Relaxed crystal structures

AuTi3N2 (P63/mmc), relaxed in r2SCAN:
{"group": "P6_3/mmc", "cell": {"a": 3.039, "c": 18.131}, "sites": [["Ti", "2a", 0, 0, 0], ["Ti", "4f", "1/3", "2/3", 0.127], ["N", "4f", "2/3", "1/3", 0.0688], ["Au", "2b", 0, 0, 0.25]]}

Ti2AuN (P63/mmc), no spin, relaxed in r2SCAN:
{"group": "P6_3/mmc", "cell": {"a": 3.024, "c": 13.471}, "sites": [["N", "2a", 0, 0, 0], ["Ti", "4f", "1/3", "2/3", 0.0838], ["Au", "2d", "2/3", "1/3", 0.25]]}

Au2Ti4N3 (R-3m), no spin, relaxed in r2SCAN:
{"group": "R-3m", "cell": {"a": 3.004, "c": 41.831}, "sites": [["N", "3a", 0, 0, 0], ["Ti", "6c", 0, 0, 0.6964], ["N", "6c", 0, 0, 0.3921], ["Ti", "6c", 0, 0, 0.0854], ["Au", "6c", 0, 0, 0.8042]]}

Au3Ti8N6 (R-3m), relaxed in r2SCAN:
{"group": "R-3m", "cell": {"a": 3.008, "c": 76.653}, "sites": [["Au", "3a", 0, 0, 0], ["Ti", "6c", 0, 0, 0.3627], ["N", "6c", 0, 0, 0.7106], ["Ti", "6c", 0, 0, 0.0597], ["N", "6c", 0, 0, 0.4093], ["Ti", "6c", 0, 0, 0.7589], ["N", "6c", 0, 0, 0.108], ["Ti", "6c", 0, 0, 0.4559], ["Au", "6c", 0, 0, 0.8176]]}

Ti8Ge3N6 (P-6m2), relaxed in r2SCAN:
{"group": "P-6m2", "cell": {"a": 3.012, "c": 24.938}, "sites": [["Ge", "1a", 0, 0, 0], ["Ti", "2h", "1/3", "2/3", 0.0832], ["N", "2i", "2/3", "1/3", 0.1288], ["Ti", "2g", 0, 0, 0.1768], ["N", "2h", "1/3", "2/3", 0.2267], ["Ti", "2i", "2/3", "1/3", 0.2765], ["N", "2g", 0, 0, 0.3244], ["Ti", "2h", "1/3", "2/3", 0.3706], ["Ge", "2i", "2/3", "1/3", 0.4513]]}

Au3Ti6N4 (P-31m), no spin, relaxed in r2SCAN:
{"group": "P-31m", "cell": {"a": 5.228, "c": 13.823}, "sites": [["N", "2c", "1/3", "2/3", 0], ["Ti", "6k", 0.3489, 0, 0.09], ["N", "6k", 0.667, 0, 0.1766], ["Ti", "2e", 0, 0, 0.2526], ["Ti", "4h", "1/3", "2/3", 0.2588], ["Au", "6k", 0.3332, 0, 0.4133]]}

Ga3Ti8N6 (P-6m2), relaxed in r2SCAN:
{"group": "P-6m2", "cell": {"a": 2.991, "c": 25.505}, "sites": [["Ga", "1a", 0, 0, 0], ["Ti", "2h", "1/3", "2/3", 0.0852], ["N", "2i", "2/3", "1/3", 0.1297], ["Ti", "2g", 0, 0, 0.1771], ["N", "2h", "1/3", "2/3", 0.2261], ["Ti", "2i", "2/3", "1/3", 0.2753], ["N", "2g", 0, 0, 0.323], ["Ti", "2h", "1/3", "2/3", 0.3669], ["Ga", "2i", "2/3", "1/3", 0.4516]]}

Ti16Ge5N12 (P-6m2), relaxed in r2SCAN:
{"group": "P-6m2", "cell": {"a": 3.01, "c": 47.604}, "sites": [["Ge", "1a", 0, 0, 0], ["Ti", "2h", "1/3", "2/3", 0.0437], ["N", "2i", "2/3", "1/3", 0.0676], ["Ti", "2g", 0, 0, 0.0928], ["N", "2h", "1/3", "2/3", 0.1189], ["Ti", "2i", "2/3", "1/3", 0.145], ["N", "2g", 0, 0, 0.1702], ["Ti", "2h", "1/3", "2/3", 0.1941], ["Ge", "2i", "2/3", "1/3", 0.2378], ["Ti", "2h", "1/3", "2/3", 0.2815], ["N", "2g", 0, 0, 0.3054], ["Ti", "2i", "2/3", "1/3", 0.3306], ["N", "2h", "1/3", "2/3", 0.3567], ["Ti", "2g", 0, 0, 0.3828], ["N", "2i", "2/3", "1/3", 0.4079], ["Ti", "2h", "1/3", "2/3", 0.4321], ["Ge", "2g", 0, 0, 0.4745]]}

Ti16Ge5N12 (P-6m2), relaxed in PBEsol:
{"group": "P-6m2", "cell": {"a": 2.986, "c": 47.44}, "sites": [["Ge", "1a", 0, 0, 0], ["Ti", "2h", "1/3", "2/3", 0.0439], ["N", "2i", "2/3", "1/3", 0.0677], ["Ti", "2g", 0, 0, 0.0928], ["N", "2h", "1/3", "2/3", 0.1189], ["Ti", "2i", "2/3", "1/3", 0.145], ["N", "2g", 0, 0, 0.1701], ["Ti", "2h", "1/3", "2/3", 0.1938], ["Ge", "2i", "2/3", "1/3", 0.2378], ["Ti", "2h", "1/3", "2/3", 0.2817], ["N", "2g", 0, 0, 0.3054], ["Ti", "2i", "2/3", "1/3", 0.3305], ["N", "2h", "1/3", "2/3", 0.3566], ["Ti", "2g", 0, 0, 0.3827], ["N", "2i", "2/3", "1/3", 0.4078], ["Ti", "2h", "1/3", "2/3", 0.4317], ["Ge", "2g", 0, 0, 0.4744]]}

Ti16Ge5N12 (R3m), relaxed in r2SCAN:
{"group": "R3m", "cell": {"a": 3.008, "c": 143.033}, "sites": [["Ge", "3a", 0, 0, 0], ["Ti", "3a", 0, 0, 0.3479], ["Ti", "3a", 0, 0, 0.3188], ["N", "3a", 0, 0, 0.6892], ["N", "3a", 0, 0, 0.6441], ["Ti", "3a", 0, 0, 0.0309], ["Ti", "3a", 0, 0, 0.9691], ["N", "3a", 0, 0, 0.3729], ["N", "3a", 0, 0, 0.2937], ["Ti", "3a", 0, 0, 0.7149], ["Ti", "3a", 0, 0, 0.6184], ["N", "3a", 0, 0, 0.0566], ["N", "3a", 0, 0, 0.9434], ["Ti", "3a", 0, 0, 0.398], ["Ti", "3a", 0, 0, 0.2687], ["Ge", "3a", 0, 0, 0.7459], ["Ge", "3a", 0, 0, 0.5875], ["Ti", "3a", 0, 0, 0.4271], ["Ti", "3a", 0, 0, 0.2395], ["N", "3a", 0, 0, 0.1017], ["N", "3a", 0, 0, 0.8982], ["Ti", "3a", 0, 0, 0.7767], ["Ti", "3a", 0, 0, 0.5565], ["N", "3a", 0, 0, 0.4522], ["N", "3a", 0, 0, 0.2145], ["Ti", "3a", 0, 0, 0.1275], ["Ti", "3a", 0, 0, 0.8725], ["N", "3a", 0, 0, 0.8026], ["N", "3a", 0, 0, 0.5306], ["Ti", "3a", 0, 0, 0.4773], ["Ti", "3a", 0, 0, 0.1895], ["Ge", "3a", 0, 0, 0.1588], ["Ge", "3a", 0, 0, 0.8413]]}
